Relaxed point defects in Hg3BeSe4 (P-43m)

Each is one defect in a periodic cell, named by the atoms that it adds and removes. Nearby atoms may have rearranged, and its site needn't be the most stable one. Unless it was free, the lattice is the bulk crystal's, which may come from another functional.

One Se vacancy (Be6Hg18Se23, charge +2), relaxed in r2SCAN+rVV10:
47
Lattice="-5.8807 -5.8807 5.8807 -5.8807 5.8807 5.8807 -5.8807 0 -11.7614" pbc="T T T"
Se -7.202 -1.309 -10.435
Se -7.177 1.262 -7.285
Se -10.429 4.562 -7.153
Hg -8.478 -2.653 -6.206
Be -5.839 0.097 -5.869
Hg -8.832 2.804 -5.887
Be -11.751 0.003 -5.846
Se -4.569 1.359 -4.563
Se -7.118 -1.201 -4.544
Se -10.437 1.242 -4.544
Hg -2.989 -0.059 -2.983
Hg -11.723 2.898 -2.989
Hg -5.789 -2.866 -2.944
Hg -8.793 0.005 -2.878
Hg -12.042 -2.576 -2.615
Se -4.551 -1.279 -1.26
Se -13.092 1.259 -1.341
Se -7.154 1.349 -1.327
Se -10.502 4.576 -1.316
Se -10.39 -1.216 -1.17
Be -5.898 0.03 -0.001
Hg -8.828 2.896 0
Hg -8.767 -2.983 0.054
Be -11.75 0.093 0.075
Se -13.14 -1.283 1.248
Se -7.193 -1.271 1.307
Se -4.626 1.311 1.334
Se -7.206 4.582 1.288
Se -10.441 1.332 1.369
Hg -5.875 -2.943 2.845
Hg -11.752 -2.869 2.91
Hg -3.059 -0.046 2.901
Hg -5.915 2.973 2.936
Hg -8.809 -0.042 2.981
Hg -14.423 -0.322 3.252
Se -7.192 -4.567 4.516
Se -4.615 -1.375 4.604
Se -10.455 -1.3 4.596
Se -7.146 1.284 4.582
Se -12.985 1.367 4.591
Be -6.251 5.54 5.52
Hg -8.902 -3.048 5.833
Hg -8.811 2.885 5.841
Be -11.752 0.02 5.906
Se -7.195 -1.386 7.124
Se -10.432 1.292 7.188
Hg -8.852 -0.071 8.742

One Se vacancy (Be6Hg18Se23, charge -2), loosely relaxed in r2SCAN+rVV10:
47
Lattice="-5.8807 -5.8807 5.8807 -5.8807 5.8807 5.8807 -5.8807 0 -11.7614" pbc="T T T"
Hg -8.863 -0.102 -8.509
Se -7.067 1.458 -7.385
Se -10.368 -1.525 -6.881
Be -5.894 0.143 -6.018
Hg -8.671 2.924 -5.894
Be -11.758 -0.076 -5.781
Hg -8.82 -3.344 -5.134
Se -7.114 -1.196 -4.64
Se -10.401 1.329 -4.592
Se -4.602 1.423 -4.648
Se -12.897 -1.432 -4.389
Hg -11.664 -4.225 -4.315
Hg -3.095 -0.025 -3.086
Hg -11.691 2.983 -2.956
Hg -5.903 -2.858 -2.924
Hg -8.863 -0.151 -2.891
Hg -14.528 -0.079 -2.816
Se -10.353 4.826 -1.531
Se -10.617 -1.387 -1.426
Se -7.176 1.312 -1.305
Se -4.551 -1.276 -1.235
Se -13.026 1.435 -1.23
Se -16.386 -1.183 -1.134
Hg -8.85 3.068 -0.171
Hg -8.83 -2.793 -0.146
Be -11.683 0.027 -0.062
Be -0.389 -0.041 -0.073
Be -5.852 0.076 0.081
Se -1.494 -1.368 1.344
Se -13.077 -1.169 1.327
Se -10.408 1.403 1.268
Se -7.185 4.55 1.327
Se -7.133 -1.292 1.352
Se -4.512 1.309 1.439
Hg -14.834 0.605 2.619
Hg -11.83 -2.87 2.92
Hg -8.835 0.029 2.91
Hg -5.813 -2.905 3.059
Hg -5.806 2.996 3.057
Se -7.407 -4.556 4.471
Se -10.46 -1.258 4.604
Se -7.145 1.246 4.616
Se -13.014 1.345 4.638
Hg -8.892 2.78 5.924
Hg -8.807 -2.818 6.017
Be -11.763 0.043 5.953
Se -10.444 1.219 7.348

One Se vacancy (Be6Hg18Se23, charge -1, atomic moments summing to 0.7 μB), relaxed in r2SCAN+rVV10:
47
Lattice="-5.8807 -5.8807 5.8807 -5.8807 5.8807 5.8807 -5.8807 0 -11.7614" pbc="T T T"
Hg -8.878 -0.067 -8.511
Se -7.043 1.444 -7.391
Se -10.394 -1.513 -6.928
Be -5.903 0.107 -6.001
Hg -8.686 2.897 -5.906
Be -11.758 -0.083 -5.774
Hg -8.87 -3.303 -5.29
Se -7.169 -1.232 -4.61
Se -10.394 1.311 -4.578
Se -4.614 1.407 -4.641
Se -12.88 -1.475 -4.396
Hg -11.509 -4.161 -4.205
Hg -3.083 0.004 -3.041
Hg -11.659 2.975 -2.952
Hg -5.891 -2.875 -2.922
Hg -14.527 -0.096 -2.861
Hg -8.866 -0.132 -2.831
Se -10.361 4.802 -1.498
Se -10.659 -1.389 -1.426
Se -7.177 1.321 -1.29
Se -4.564 -1.268 -1.239
Se -16.355 -1.206 -1.168
Se -13.054 1.422 -1.241
Hg -8.86 -2.769 -0.149
Be -0.338 -0.103 -0.122
Be -11.698 0.04 -0.053
Hg -8.833 3.077 -0.136
Be -5.87 0.068 0.087
Se -13.092 -1.176 1.317
Se -10.415 1.402 1.272
Se -7.186 4.59 1.348
Se -7.152 -1.301 1.355
Se -1.423 -1.307 1.366
Se -4.529 1.302 1.44
Hg -14.81 0.518 2.589
Hg -11.809 -2.881 2.927
Hg -8.827 0.045 2.919
Hg -5.825 -2.937 3.013
Hg -5.845 2.981 3.043
Se -7.347 -4.538 4.55
Se -10.472 -1.249 4.595
Se -7.153 1.253 4.643
Se -13.071 1.355 4.609
Be -11.774 0.053 5.934
Hg -8.871 2.852 5.914
Hg -8.856 -2.805 6.036
Se -10.42 1.234 7.309

One Se vacancy (Be6Hg18Se23, charge -3, atomic moments summing to 0.6 μB), loosely relaxed in r2SCAN+rVV10:
47
Lattice="-5.8807 -5.8807 5.8807 -5.8807 5.8807 5.8807 -5.8807 0 -11.7614" pbc="T T T"
Hg -8.827 -0.066 -8.553
Se -7.024 1.456 -7.381
Se -10.387 -1.453 -6.951
Be -5.878 0.126 -5.99
Hg -8.632 2.908 -5.857
Be -11.759 -0.053 -5.788
Hg -8.958 -3.367 -5.28
Se -7.133 -1.213 -4.671
Se -10.414 1.339 -4.579
Se -4.611 1.434 -4.629
Se -12.87 -1.437 -4.398
Hg -11.662 -4.295 -4.267
Hg -3.068 -0.026 -3.109
Hg -5.947 -2.844 -2.941
Hg -8.845 -0.166 -2.921
Hg -11.689 3 -2.919
Hg -14.502 -0.092 -2.817
Se -10.344 4.8 -1.466
Se -10.601 -1.376 -1.419
Se -4.549 -1.273 -1.256
Se -7.161 1.298 -1.3
Se -13.002 1.41 -1.228
Se -16.373 -1.151 -1.109
Hg -8.833 -2.813 -0.157
Hg -8.913 2.995 -0.154
Be -0.39 -0.029 -0.085
Be -11.68 0.004 -0.031
Be -5.832 0.078 0.072
Se -1.494 -1.388 1.311
Se -7.123 -1.289 1.339
Se -10.432 1.35 1.327
Se -7.183 4.523 1.309
Se -13.098 -1.128 1.359
Se -4.512 1.329 1.431
Hg -14.928 0.724 2.686
Hg -11.878 -2.847 2.921
Hg -8.814 0 2.932
Hg -5.803 -2.908 3.039
Hg -5.773 3.049 3.069
Se -7.402 -4.547 4.455
Se -10.459 -1.269 4.617
Se -7.132 1.26 4.599
Se -12.988 1.345 4.662
Hg -8.906 2.772 5.884
Hg -8.787 -2.814 6.021
Be -11.749 0.033 5.973
Se -10.423 1.206 7.354

One Hg vacancy (Be6Hg17Se24, charge -2), relaxed in r2SCAN+rVV10:
47
Lattice="-5.8807 -5.8807 5.8807 -5.8807 5.8807 5.8807 -5.8807 0 -11.7614" pbc="T T T"
Hg -8.663 0.057 -8.676
Se -6.91 1.431 -7.332
Se -10.424 -1.271 -7.193
Hg -8.673 2.775 -5.991
Be -5.96 0.032 -5.886
Hg -8.966 -3.111 -5.791
Se -7.285 -1.304 -4.593
Se -10.436 1.339 -4.592
Se -4.585 1.298 -4.558
Se -12.802 -1.415 -4.49
Se -10.731 -4.442 -4.433
Hg -14.534 -0.173 -3.03
Hg -5.959 -2.903 -2.944
Hg -8.986 -0.171 -2.853
Hg -2.944 -0.012 -2.944
Hg -11.751 2.97 -2.944
Se -10.722 -1.407 -1.392
Se -7.194 1.261 -1.353
Se -16.238 -1.294 -1.281
Se -4.581 -1.311 -1.289
Se -13.081 1.339 -1.294
Se -10.449 4.589 -1.273
Hg -8.96 -2.87 -0.167
Hg -8.813 2.893 -0.052
Be -17.575 0.038 0.012
Be -11.73 0.017 -0.004
Be -5.87 0.038 0.021
Se -13.098 -1.271 1.312
Se -7.198 -1.326 1.262
Se -10.456 1.322 1.344
Se -4.5 1.297 1.325
Se -7.183 4.564 1.293
Hg -14.859 0.065 2.781
Hg -11.771 -2.906 2.926
Hg -5.847 -2.907 2.945
Hg -8.821 -0.067 2.941
Hg -5.775 2.984 2.94
Se -7.173 -4.582 4.546
Se -7.176 1.32 4.53
Se -10.447 -1.32 4.621
Se -13.139 1.295 4.551
Be -11.783 0.038 5.871
Be -5.917 0.015 5.891
Hg -8.828 2.886 5.904
Hg -8.676 -2.87 6.017
Se -7.196 4.579 7.149
Se -10.443 1.259 7.228

One interstitial Se atom (Be6Hg18Se25, charge -2), loosely relaxed in r2SCAN+rVV10:
49
Lattice="-5.8807 -5.8807 5.8807 -5.8807 5.8807 5.8807 -5.8807 0 -11.7614" pbc="T T T"
Hg -8.618 -0.137 -8.814
Se -7.041 1.508 -7.487
Se -10.39 -1.314 -7.161
Se -10.377 4.385 -7.246
Be -5.772 0.26 -6.086
Hg -8.771 2.677 -5.885
Hg -9.295 -3.344 -5.776
Se -7.222 -0.899 -5.044
Se -11.032 -4.929 -4.663
Se -10.557 1.281 -4.554
Hg -6.083 -2.442 -3.252
Hg -3.116 -0.043 -3.195
Se -8.768 -3.08 -3.008
Hg -8.797 -0.072 -2.98
Hg -11.72 3.125 -2.983
Hg -11.497 -2.442 -2.789
Hg -14.496 -0.025 -2.778
Se -4.59 -1.37 -1.371
Se -7.064 1.3 -1.415
Se -10.328 4.621 -1.346
Se -13.107 1.534 -1.217
Se -10.381 -0.945 -0.948
Hg -8.282 -3.36 -0.177
Hg -8.85 2.71 -0.088
Be -5.829 -0.014 -0.044
Be -11.842 0.216 0.092
Se -10.369 -4.341 1.129
Se -13.159 -1.28 1.246
Se -7.226 -1.318 1.201
Se -4.492 1.151 1.333
Se -7.22 4.343 1.328
Se -10.577 1.478 1.482
Hg -8.988 -0.123 2.847
Hg -11.744 -2.753 2.889
Hg -5.852 -2.818 2.897
Hg -14.7 0.118 2.867
Hg -5.82 2.807 2.924
Se -7.183 -4.773 4.26
Se -7.245 1.17 4.462
Se -12.489 0.907 4.584
Se -10.213 -1.566 4.705
Be -6.052 5.586 5.649
Be -5.932 -0.016 5.838
Hg -9.085 2.577 5.755
Hg -8.562 -3.306 5.897
Be -11.601 -0.311 6.052
Se -7.407 4.295 6.974
Se -7.168 -1.368 7.15
Se -10.436 1.106 7.407

One interstitial Se atom (Be6Hg18Se25, charge -1, atomic moments summing to 0.7 μB), loosely relaxed in r2SCAN+rVV10:
49
Lattice="-5.8807 -5.8807 5.8807 -5.8807 5.8807 5.8807 -5.8807 0 -11.7614" pbc="T T T"
Hg -8.601 -0.127 -8.817
Se -7.003 1.505 -7.479
Se -10.375 -1.316 -7.166
Se -10.346 4.362 -7.248
Be -5.743 0.266 -6.068
Hg -8.758 2.641 -5.887
Hg -9.288 -3.354 -5.824
Se -7.237 -0.91 -5.086
Se -10.957 -4.938 -4.607
Se -10.544 1.276 -4.531
Hg -6.023 -2.336 -3.302
Hg -3.065 -0.033 -3.121
Se -8.768 -3.021 -3.009
Hg -8.804 -0.09 -2.984
Hg -11.706 3.164 -2.981
Hg -11.55 -2.358 -2.767
Hg -14.546 -0.023 -2.836
Se -4.575 -1.386 -1.351
Se -7.077 1.281 -1.439
Se -13.116 1.516 -1.267
Se -10.307 4.618 -1.327
Se -10.382 -0.967 -0.914
Hg -8.305 -3.319 -0.131
Be -5.836 -0.027 -0.051
Hg -8.86 2.651 -0.08
Be -11.871 0.221 0.079
Se -10.354 -4.365 1.174
Se -13.185 -1.271 1.24
Se -7.23 -1.302 1.222
Se -4.511 1.139 1.333
Se -7.27 4.33 1.318
Se -10.613 1.47 1.484
Hg -5.843 -2.813 2.893
Hg -11.766 -2.738 2.873
Hg -9.005 -0.108 2.878
Hg -14.683 0.176 2.897
Hg -5.819 2.83 2.898
Se -7.102 -4.775 4.337
Se -12.551 0.949 4.544
Se -7.207 1.163 4.452
Se -10.25 -1.573 4.695
Be -5.973 5.533 5.698
Be -5.914 -0.026 5.84
Hg -9.044 2.535 5.761
Hg -8.6 -3.336 5.881
Be -11.691 -0.359 6
Se -7.393 4.291 6.981
Se -7.184 -1.374 7.123
Se -10.517 1.092 7.334

One interstitial Hg atom (Be6Hg19Se24, charge +2), loosely relaxed in r2SCAN+rVV10:
49
Lattice="-5.8807 -5.8807 5.8807 -5.8807 5.8807 5.8807 -5.8807 0 -11.7614" pbc="T T T"
Se -7.186 1.307 -7.272
Be -5.93 0.029 -5.923
Hg -8.788 2.868 -5.871
Hg -9.099 -2.447 -5.795
Se -7.164 -1.291 -4.568
Se -10.477 1.298 -4.567
Se -4.614 1.296 -4.59
Se -10.722 -4.536 -4.409
Hg -11.692 3.184 -3.229
Hg -2.974 -0.058 -2.978
Hg -8.829 0.023 -2.974
Hg -14.63 0 -2.913
Hg -11.94 -2.602 -2.759
Se -12.831 1.305 -1.423
Se -10.248 -1.365 -1.274
Se -16.29 -1.273 -1.256
Se -4.583 -1.306 -1.312
Se -7.176 1.265 -1.345
Se -10.571 4.393 -1.191
Be -11.599 -0.088 -0.077
Be -5.905 -0.01 -0.014
Be -0.055 0.025 -0.026
Hg -8.721 -3.107 0.053
Hg -8.715 2.808 0.098
Hg -14.287 0.702 0.665
Se -1.45 -1.267 1.175
Se -12.893 -1.429 1.305
Se -7.187 -1.332 1.273
Se -10.4 1.225 1.32
Se -4.648 1.317 1.308
Se -7.193 4.585 1.276
Hg -5.959 -3.029 2.843
Hg -11.581 2.977 2.834
Hg -2.967 0.044 2.884
Hg -5.842 3.035 2.944
Hg -8.717 -0.038 2.951
Hg -11.525 -3.02 3.149
Hg -14.734 -0.08 3.497
Se -4.753 -1.205 4.416
Se -7.212 -4.605 4.506
Se -12.896 1.337 4.529
Se -7.17 1.376 4.54
Se -10.349 -1.276 4.616
Hg -8.92 2.835 5.822
Hg -8.827 -3.071 5.874
Be -11.723 -0.029 5.887
Be -5.943 0.062 5.858
Se -7.236 -1.306 7.11
Se -10.438 1.238 7.218

One interstitial Hg atom (Be6Hg19Se24, charge +1, atomic moments summing to 0.7 μB), relaxed in r2SCAN+rVV10:
49
Lattice="-5.8807 -5.8807 5.8807 -5.8807 5.8807 5.8807 -5.8807 0 -11.7614" pbc="T T T"
Hg -8.714 0.035 -8.84
Se -7.193 1.368 -7.209
Be -5.883 0.083 -5.935
Hg -8.873 2.911 -5.833
Hg -9.467 -2.526 -5.684
Se -7.22 -1.231 -4.691
Se -10.479 1.271 -4.557
Se -4.59 1.281 -4.553
Se -10.691 -4.656 -4.511
Hg -11.712 3.099 -3.097
Hg -5.88 -2.879 -3.03
Hg -2.954 -0.087 -2.976
Hg -11.87 -2.784 -2.94
Hg -8.786 0.003 -2.936
Hg -14.664 -0.037 -2.77
Se -12.754 1.182 -1.466
Se -10.249 -1.482 -1.341
Se -4.615 -1.319 -1.342
Se -7.142 1.3 -1.349
Se -10.485 4.504 -1.24
Be -11.538 -0.176 -0.119
Be -0.111 -0.027 -0.062
Hg -8.714 -3.162 0.034
Be -5.903 -0.01 -0.016
Hg -8.758 2.836 0.036
Hg -13.57 1.421 1.054
Se -1.424 -1.344 1.205
Se -12.975 -1.402 1.263
Se -7.212 -1.329 1.257
Se -10.37 1.207 1.311
Se -4.584 1.251 1.31
Se -7.182 4.544 1.287
Hg -5.957 -2.99 2.858
Hg -5.839 2.933 2.891
Hg -11.66 -2.909 3.001
Hg -8.731 -0.062 2.984
Hg -14.745 -0.045 3.18
Se -4.781 -1.105 4.392
Se -7.232 -4.599 4.508
Se -10.382 -1.314 4.617
Se -12.89 1.248 4.588
Se -7.229 1.404 4.562
Se -4.611 4.547 4.6
Hg -8.999 2.848 5.849
Hg -8.825 -3.034 5.888
Be -11.689 -0.051 5.947
Be -5.996 0.097 5.867
Se -7.272 -1.265 7.139
Se -10.424 1.217 7.295

One interstitial Be atom (Be7Hg18Se24, charge +2), relaxed in r2SCAN+rVV10:
49
Lattice="-5.8807 -5.8807 5.8807 -5.8807 5.8807 5.8807 -5.8807 0 -11.7614" pbc="T T T"
Se -7.132 1.252 -7.306
Be -11.728 -5.849 -5.891
Hg -8.826 -2.75 -5.89
Be -11.743 0.039 -5.888
Be -5.909 0.04 -5.864
Hg -8.824 2.635 -5.896
Se -10.313 -4.642 -4.591
Se -4.586 1.347 -4.596
Se -7.174 -1.256 -4.539
Se -10.5 1.251 -4.463
Hg -11.669 3.113 -3.064
Hg -8.798 -0.062 -2.865
Hg -2.99 -0.004 -2.931
Hg -11.819 -2.778 -2.841
Se -4.599 -1.279 -1.304
Se -13.206 1.245 -1.284
Se -7.193 1.32 -1.296
Se -16.181 -1.266 -1.245
Se -10.442 -1.272 -1.221
Se -10.517 4.482 -1.183
Hg -8.772 -2.946 0.006
Be -14.695 0 -0.001
Be -11.804 0.031 0.025
Be -5.885 0.036 0.005
Hg -8.785 2.868 0.098
Se -13.225 -1.272 1.249
Se -1.323 -1.277 1.224
Se -7.166 -1.286 1.304
Se -10.476 1.278 1.346
Se -4.557 1.316 1.288
Se -7.197 4.627 1.323
Hg -6.01 2.875 2.823
Hg -5.919 -2.919 2.945
Hg -2.959 -0.06 2.869
Hg -8.764 -0.006 2.935
Hg -11.694 2.966 2.916
Hg -11.6 -3.009 3.051
Hg -14.706 -0.105 3.214
Se -7.154 -4.597 4.53
Se -4.595 -1.248 4.535
Se -10.447 -1.248 4.561
Se -13.031 1.34 4.567
Se -7.164 1.353 4.59
Hg -8.854 -3.014 5.756
Hg -8.868 2.936 5.842
Be -11.766 0.037 5.888
Se -7.129 -1.404 7.062
Se -10.476 1.338 7.186
Hg -8.802 -0.097 8.555

Se in place of one Hg atom (Be6Hg17Se25, charge +1, atomic moments summing to 0.7 μB), relaxed in r2SCAN+rVV10:
48
Lattice="-5.8807 -5.8807 5.8807 -5.8807 5.8807 5.8807 -5.8807 0 -11.7614" pbc="T T T"
Hg -8.702 0.003 -8.775
Se -10.402 -1.285 -7.196
Se -7.053 1.317 -7.216
Se -10.472 4.514 -7.12
Hg -8.842 -3.007 -5.907
Be -11.661 0.051 -5.901
Hg -8.719 2.85 -5.927
Be -5.891 -0.008 -5.834
Se -10.514 -4.618 -4.604
Se -7.213 -1.341 -4.59
Se -10.398 1.313 -4.556
Se -4.628 1.308 -4.502
Se -11.571 -2.562 -3.213
Hg -11.722 2.987 -2.994
Hg -5.868 -2.911 -2.906
Hg -8.78 -0.024 -2.92
Hg -2.94 -0.025 -2.938
Hg -14.782 0.001 -2.832
Se -13.053 1.327 -1.358
Se -4.556 -1.301 -1.28
Se -7.152 1.319 -1.325
Se -10.487 -1.235 -1.231
Se -10.474 4.543 -1.249
Hg -8.848 -3.07 0.028
Be -5.885 0.004 0.001
Be -0.06 -0.023 -0.034
Hg -8.82 2.862 -0.002
Be -11.847 0.066 0.053
Se -7.245 -1.315 1.244
Se -13.146 -1.256 1.321
Se -10.481 1.293 1.336
Se -7.215 4.563 1.298
Se -4.582 1.237 1.375
Hg -5.838 -2.838 2.875
Hg -8.802 -0.021 2.941
Hg -5.869 2.963 2.904
Hg -11.778 -2.826 2.953
Hg -14.776 -0.038 3.007
Se -7.135 -4.548 4.5
Se -10.412 -1.288 4.629
Se -13.054 1.281 4.561
Se -7.147 1.275 4.579
Hg -8.924 -3.14 5.759
Hg -8.826 2.871 5.848
Be -11.777 -0.001 5.918
Se -7.168 -1.272 7.142
Se -7.218 4.555 7.146
Se -10.442 1.281 7.215

Se in place of one Be atom (Be5Hg18Se25, charge +2), relaxed in r2SCAN+rVV10:
48
Lattice="-5.8807 -5.8807 5.8807 -5.8807 5.8807 5.8807 -5.8807 0 -11.7614" pbc="T T T"
Se -7.139 1.278 -7.27
Se -10.281 4.372 -7.301
Se -10.462 -1.323 -7.135
Se -11.767 -5.843 -5.859
Hg -8.733 -2.915 -5.928
Be -5.882 0.031 -5.885
Hg -8.691 2.764 -5.76
Se -7.183 -1.26 -4.581
Se -4.627 1.358 -4.606
Se -10.467 1.288 -4.548
Se -10.266 -4.432 -4.314
Hg -3.096 -0.139 -3.092
Hg -5.884 -2.889 -2.96
Hg -14.621 0.026 -3.011
Hg -8.803 -0.032 -2.92
Hg -11.813 -2.756 -2.834
Hg -11.607 2.9 -2.84
Se -4.574 -1.296 -1.287
Se -13.077 1.293 -1.319
Se -7.152 1.318 -1.348
Se -10.431 4.576 -1.255
Se -10.431 -1.232 -1.242
Hg -8.828 -2.964 -0.014
Be -11.774 0.046 0.034
Be -5.891 0.034 -0.019
Hg -8.815 2.834 -0.008
Se -13.078 -1.303 1.29
Se -7.226 -1.246 1.251
Se -10.484 1.322 1.342
Se -4.562 1.287 1.297
Se -7.216 4.574 1.268
Hg -5.822 -2.767 2.832
Hg -5.988 2.904 2.834
Hg -8.845 -0.032 2.925
Hg -11.735 -2.886 2.955
Hg -3.033 0.061 3.015
Hg -14.543 -0.153 3.102
Se -7.39 -4.414 4.31
Se -7.166 1.288 4.54
Se -10.482 -1.238 4.589
Se -13.021 1.364 4.604
Hg -8.952 2.762 5.706
Hg -8.922 -2.906 5.885
Be -11.78 0.047 5.911
Be -5.887 0.022 5.888
Se -7.185 -1.334 7.127
Se -10.482 1.292 7.264
Se -7.326 4.412 7.275

Se in place of one Be atom (Be5Hg18Se25, charge +1, atomic moments summing to 0.7 μB), relaxed in r2SCAN+rVV10:
48
Lattice="-5.8807 -5.8807 5.8807 -5.8807 5.8807 5.8807 -5.8807 0 -11.7614" pbc="T T T"
Hg -8.914 -0.075 -8.715
Se -7.152 1.278 -7.279
Se -10.528 -1.356 -7.11
Hg -8.757 -2.95 -5.981
Hg -8.808 2.829 -5.972
Be -5.892 0.042 -5.89
Be -11.8 0.023 -5.835
Se -12.088 -5.473 -5.467
Se -7.189 -1.281 -4.616
Se -10.442 1.277 -4.563
Se -4.614 1.347 -4.615
Se -13.228 4.303 -4.375
Se -10.195 -4.368 -4.204
Hg -3.051 -0.161 -3.134
Hg -5.886 -2.86 -2.956
Hg -8.79 -0.038 -2.948
Hg -11.792 -2.716 -2.801
Hg -11.597 2.803 -2.791
Se -7.138 1.32 -1.367
Se -4.546 -1.287 -1.301
Se -13.106 1.232 -1.314
Se -10.425 -1.183 -1.213
Se -10.438 4.557 -1.245
Hg -8.837 -2.953 -0.033
Be -5.865 0.048 -0.031
Hg -8.807 2.816 0.003
Be -11.789 0.062 0.081
Se -7.222 -1.22 1.221
Se -7.174 4.545 1.242
Se -13.097 -1.339 1.26
Se -4.486 1.255 1.264
Se -10.478 1.325 1.375
Hg -5.783 -2.774 2.729
Hg -5.767 2.937 2.807
Hg -11.742 -2.879 2.922
Hg -8.797 -0.01 2.962
Hg -14.511 -0.229 3.118
Se -7.363 -4.389 4.215
Se -7.102 1.308 4.507
Se -4.548 4.472 4.542
Se -10.501 -1.221 4.563
Se -13.03 1.37 4.591
Hg -8.878 2.779 5.68
Hg -8.901 -2.918 5.754
Be -11.776 0.073 5.908
Se -7.212 -1.352 7.133
Se -10.421 1.281 7.22
Hg -8.837 -0.162 8.806

Hg in place of one Se atom (Be6Hg19Se23, charge +2), loosely relaxed in r2SCAN+rVV10:
48
Lattice="-5.8807 -5.8807 5.8807 -5.8807 5.8807 5.8807 -5.8807 0 -11.7614" pbc="T T T"
Se -7.204 1.281 -7.252
Se -10.453 4.558 -7.166
Hg -8.569 -2.731 -6.127
Be -5.861 0.097 -5.877
Hg -8.845 2.86 -5.857
Be -11.738 0.011 -5.83
Hg -10.536 -4.606 -4.663
Se -7.135 -1.224 -4.558
Se -4.583 1.372 -4.578
Se -10.425 1.253 -4.527
Hg -3.024 -0.072 -3.011
Hg -11.719 2.925 -2.985
Hg -5.818 -2.882 -2.943
Hg -8.77 -0.004 -2.872
Hg -11.969 -2.669 -2.691
Se -4.567 -1.28 -1.267
Se -13.078 1.276 -1.339
Se -7.147 1.353 -1.316
Se -10.502 4.598 -1.312
Se -10.402 -1.233 -1.202
Hg -8.765 -2.959 0.044
Be -5.888 0.039 0.012
Hg -8.817 2.919 -0.008
Be -11.749 0.088 0.054
Se -13.112 -1.271 1.262
Se -7.184 -1.267 1.316
Se -1.328 -1.322 1.306
Se -4.596 1.301 1.349
Se -7.199 4.595 1.287
Se -10.434 1.34 1.352
Hg -5.89 -2.953 2.861
Hg -11.735 -2.865 2.934
Hg -3.016 -0.071 2.926
Hg -5.932 2.954 2.915
Hg -8.802 -0.012 2.972
Hg -14.489 -0.243 3.181
Se -7.223 -4.579 4.504
Se -4.622 -1.362 4.608
Se -10.443 -1.278 4.596
Se -7.137 1.294 4.601
Se -13.001 1.362 4.591
Be -6.173 5.641 5.604
Hg -8.901 -3.034 5.834
Hg -8.845 2.877 5.821
Be -11.745 0.03 5.906
Se -7.186 -1.375 7.127
Se -10.426 1.287 7.21
Hg -8.827 -0.083 8.774

Hg in place of one Se atom (Be6Hg19Se23, charge -2), relaxed in r2SCAN+rVV10:
48
Lattice="-5.8807 -5.8807 5.8807 -5.8807 5.8807 5.8807 -5.8807 0 -11.7614" pbc="T T T"
Se -7.404 1.282 -7.115
Se -10.317 -1.466 -6.988
Be -5.945 0.038 -5.957
Be -11.747 -0.111 -5.858
Hg -8.825 3.055 -5.737
Hg -8.55 -3.353 -5.508
Hg -11.047 -4.588 -4.994
Se -4.713 1.441 -4.664
Se -10.471 1.293 -4.57
Se -12.847 -1.496 -4.461
Se -7.053 -1.276 -4.547
Hg -3.214 -0.127 -3.241
Hg -8.899 -4.764 -3.101
Hg -14.574 -0.171 -2.962
Hg -8.801 -0.056 -2.993
Hg -11.603 3.101 -2.958
Hg -5.81 -2.91 -2.821
Hg -11.265 -3.318 -2.507
Se -12.922 1.3 -1.478
Se -10.36 4.86 -1.473
Se -7.177 1.343 -1.341
Se -4.496 -1.292 -1.219
Se -10.349 -1.187 -1.147
Be -0.43 -0.132 -0.438
Hg -8.951 3.016 -0.216
Be -11.782 0.051 0.005
Be -5.85 0.065 -0.017
Hg -8.705 -2.876 0.141
Se -4.493 1.291 1.282
Se -10.468 1.39 1.298
Se -7.219 4.452 1.299
Se -7.062 -1.225 1.399
Se -13.226 -1.034 1.395
Hg -11.916 -2.765 2.873
Hg -8.916 -0.027 2.901
Hg -5.844 2.812 2.935
Hg -3 -0.161 2.972
Hg -5.754 -2.92 3.068
Se -7.478 -4.605 4.226
Se -4.661 4.548 4.508
Se -10.436 -1.35 4.628
Se -7.169 1.176 4.573
Se -12.961 1.324 4.744
Hg -8.66 -2.929 5.929
Be -11.751 -0.082 5.965
Hg -8.831 2.718 5.959
Se -7.276 4.526 7.071
Se -10.463 1.192 7.304

Hg in place of one Se atom (Be6Hg19Se23, charge -4), relaxed in r2SCAN+rVV10:
48
Lattice="-5.8807 -5.8807 5.8807 -5.8807 5.8807 5.8807 -5.8807 0 -11.7614" pbc="T T T"
Hg -8.757 -0.12 -8.631
Se -6.854 1.378 -7.563
Se -10.516 4.458 -7.058
Se -10.45 -1.312 -7.016
Be -5.794 0.054 -6.081
Hg -8.638 2.546 -5.985
Hg -9.055 -3.292 -5.224
Se -7.169 -1.141 -4.774
Se -4.606 1.344 -4.648
Se -10.561 1.305 -4.548
Hg -11.146 -5.134 -4.342
Hg -10.982 -2.518 -3.296
Hg -2.934 0.021 -3.094
Hg -5.914 -2.642 -3.022
Hg -8.753 0.041 -2.997
Hg -11.795 2.94 -2.84
Hg -14.67 -0.028 -2.684
Se -10.31 4.653 -1.435
Se -4.526 -1.25 -1.268
Se -7.107 1.317 -1.274
Se -10.345 -1.049 -1.099
Se -13.143 1.415 -1.116
Hg -9.101 2.746 -0.14
Hg -8.804 -2.929 -0.017
Be -5.852 0.015 0.046
Be -11.852 0.032 0.118
Se -7.295 4.432 1.186
Se -13.14 -1.359 1.275
Se -7.138 -1.289 1.357
Se -4.532 1.219 1.396
Se -10.592 1.284 1.503
Hg -14.561 0.555 2.752
Hg -5.765 3.06 2.847
Hg -11.797 -2.851 2.911
Hg -8.839 -0.064 2.976
Hg -5.77 -2.879 3.07
Se -7.265 -4.662 4.53
Se -7.194 1.357 4.484
Se -10.447 -1.347 4.66
Se -12.88 1.427 4.681
Hg -9.113 2.598 5.823
Be -6.297 5.508 5.754
Be -11.822 -0.055 5.947
Be -6.004 0.042 5.872
Hg -8.759 -3.02 6.015
Se -7.52 4.258 7.135
Se -7.296 -1.21 7.227
Se -10.575 1.128 7.392
